Relaxed point defects in TiGeO4 (Cmcm)

Each is one defect in a periodic cell, named by the atoms that it adds and removes. Nearby atoms may have rearranged, and its site needn't be the most stable one. Unless it was free, the lattice is the bulk crystal's, which may come from another functional.

One O vacancy (Ge16O63Ti16, charge +2), loosely relaxed in r2SCAN:
95
Lattice="10.9114 0 0 5.4557 -8.2341 -6.1983 5.4557 8.2341 -6.1983" pbc="T T T"
Ge 13.66 -1.301 -10.846
Ge 19.126 -1.219 -10.846
O 15.077 -0.185 -10.849
O 12.309 -0.117 -10.847
O 17.672 -0.148 -10.847
O 20.444 0.013 -10.847
O 10.78 1.797 -9.547
O 13.657 -2.279 -9.406
O 19.1 -2.235 -9.433
O 16.345 1.863 -9.424
O 19.141 2.152 -9.408
O 10.913 -1.851 -9.303
Ti 16.363 -0.027 -9.318
Ti 11.106 0.059 -9.251
O 13.571 2.281 -9.181
O 16.371 -1.868 -9.104
Ti 13.886 4.107 -9.117
Ge 10.989 -2.807 -7.87
Ge 8.23 1.21 -7.885
O 6.929 -3.975 -7.762
O 9.585 -3.975 -7.832
O 9.631 0.101 -7.76
O 17.703 0.148 -7.786
O 6.9 4.268 -7.756
O 9.506 4.276 -7.826
Ge 10.955 5.358 -7.825
O 12.356 -3.964 -7.742
O 14.963 -3.958 -7.674
Ge 16.41 -2.875 -7.677
O 12.268 0.16 -7.726
O 15.075 0.16 -7.74
Ge 13.682 1.286 -7.741
O 12.388 4.262 -7.738
O 15.042 4.26 -7.668
Ge 16.445 5.427 -7.625
O 8.221 2.274 -6.515
Ti 8.418 -4.122 -6.393
O 10.917 -1.87 -6.403
O 10.917 6.364 -6.396
O 8.127 -5.954 -6.316
O 16.389 -1.83 -6.285
O 13.661 2.285 -6.321
Ti 13.616 -3.955 -6.205
Ti 5.499 0.047 -6.227
Ti 10.849 -0.023 -6.192
Ti 8.235 4.088 -6.199
O 5.462 6.384 -6.192
Ti 10.907 8.203 -6.179
O 10.894 -6.375 -6.078
O 13.687 -6.079 -6.09
O 10.899 1.844 -6.079
O 5.489 1.896 -6.077
Ti 13.601 4.143 -6.147
O 8.203 5.953 -6.088
O 13.645 5.999 -6.061
O 8.098 -2.359 -6.023
O 13.657 -2.178 -6.036
O 5.329 -6.435 -5.944
Ge 10.91 -5.374 -4.653
O 9.43 -4.297 -4.652
O 12.26 -4.192 -4.65
Ge 8.115 -1.286 -4.653
O 4.173 -0.048 -4.651
Ge 5.46 2.89 -4.65
O 6.934 3.931 -4.651
O 12.309 3.987 -4.651
O 14.957 4.004 -4.65
Ge 14.994 -6.174 -4.648
O 14.803 -4.314 -4.647
Ge 13.667 -1.102 -4.65
O 9.577 -0.217 -4.648
O 6.796 -0.091 -4.65
O 12.184 -0.124 -4.648
Ge 10.926 2.824 -4.649
O 9.508 3.934 -4.648
O 8.076 -2.373 -3.296
O 13.652 -2.175 -3.261
O 10.9 1.844 -3.219
O 5.487 1.896 -3.225
Ti 13.608 4.141 -3.164
Ti 13.614 -3.952 -3.099
Ti 5.499 0.047 -3.071
Ti 10.851 -0.022 -3.104
Ti 8.233 4.087 -3.105
O 5.47 -1.83 -3.017
O 2.749 2.284 -2.976
O 10.911 -1.872 -2.894
O 8.218 2.275 -2.781
O 4.163 0.157 -1.562
O 12.267 0.162 -1.571
Ge 2.773 1.285 -1.558
O 6.793 0.144 -1.516
O 9.631 0.103 -1.536
Ge 8.229 1.21 -1.413
Ti 0.192 0.062 -0.046

One O vacancy (Ge16O63Ti16, charge +1, atomic moments summing to 0.7 μB), loosely relaxed in r2SCAN:
95
Lattice="10.9114 0 0 5.4557 -8.2341 -6.1983 5.4557 8.2341 -6.1983" pbc="T T T"
Ti 16.37 -0.028 -12.244
O 9.606 -0.2 -10.91
O 12.218 -0.193 -10.916
Ge 13.667 -1.273 -10.804
Ge 19.064 -1.274 -10.801
O 15.042 -0.122 -10.816
O 17.693 -0.118 -10.817
O 10.914 1.823 -9.688
O 16.368 1.875 -9.482
O 13.631 -2.271 -9.385
O 19.1 -2.271 -9.381
O 10.917 -1.844 -9.233
O 16.371 -1.823 -9.234
Ti 10.909 0.042 -9.198
Ti 16.362 0.064 -9.146
O 8.215 2.255 -9.143
O 13.61 2.256 -9.139
Ge 16.371 5.246 -7.869
O 9.502 -3.974 -7.758
O 12.324 -3.978 -7.755
O 6.859 -3.946 -7.769
O 14.963 -3.941 -7.773
Ge 10.914 -2.859 -7.818
Ge 16.369 -2.822 -7.814
O 9.609 0.164 -7.762
O 12.211 0.168 -7.757
O 6.886 4.195 -7.793
O 14.941 4.198 -7.791
O 9.514 4.254 -7.776
O 12.311 4.251 -7.774
Ge 10.913 5.383 -7.795
O 15.046 0.15 -7.718
O 17.685 0.153 -7.716
Ge 8.182 1.262 -7.709
Ge 13.639 1.262 -7.705
O 10.913 -1.844 -6.396
O 16.368 -1.829 -6.378
O 10.914 6.395 -6.368
Ti 8.184 -4.026 -6.328
Ti 13.636 -4.027 -6.322
O 8.207 2.253 -6.284
O 13.622 2.254 -6.28
Ti 8.194 4.135 -6.332
Ti 13.632 4.137 -6.338
O 16.374 6.148 -6.332
O 7.984 -5.95 -6.233
O 13.854 -5.949 -6.236
O 10.911 -6.361 -6.127
Ti 10.914 -0.036 -6.081
O 10.91 1.841 -6.098
O 5.456 1.861 -6.111
Ti 5.454 7.875 -6.116
O 8.189 -2.225 -6.014
O 13.636 -2.224 -6.016
Ti 5.461 -0.023 -6.043
O 8.201 5.956 -6.034
O 13.627 5.956 -6.032
Ge 5.455 -5.344 -4.888
Ge 10.912 -5.352 -4.712
O 9.489 -4.254 -4.684
O 12.338 -4.258 -4.689
O 6.851 -4.181 -4.687
O 14.975 -4.177 -4.682
Ge 5.46 2.866 -4.695
Ge 10.914 2.862 -4.694
O 6.882 3.964 -4.669
O 9.504 3.97 -4.665
O 12.325 3.968 -4.668
O 14.95 3.967 -4.666
Ge 8.175 -1.246 -4.562
Ge 13.651 -1.244 -4.565
O 4.141 -0.125 -4.596
O 6.776 -0.123 -4.597
O 9.606 -0.144 -4.597
O 12.221 -0.14 -4.599
Ti 8.128 -4.167 -3.257
O 5.458 1.87 -3.261
O 10.913 1.867 -3.253
Ti 13.699 -4.165 -3.249
O 8.201 -2.269 -3.161
O 13.619 -2.267 -3.165
Ti 8.198 4.07 -3.223
Ti 13.636 4.068 -3.23
O 5.459 -1.823 -2.995
Ti 10.911 0.052 -2.997
O 10.912 -1.831 -2.95
Ti 5.453 0.061 -2.937
O 2.712 2.259 -2.869
O 8.198 2.257 -2.871
O 4.121 0.159 -1.491
O 6.789 0.161 -1.487
O 1.258 0.177 -1.431
O 9.651 0.173 -1.433
Ge 2.71 1.264 -1.433
Ge 8.201 1.264 -1.434
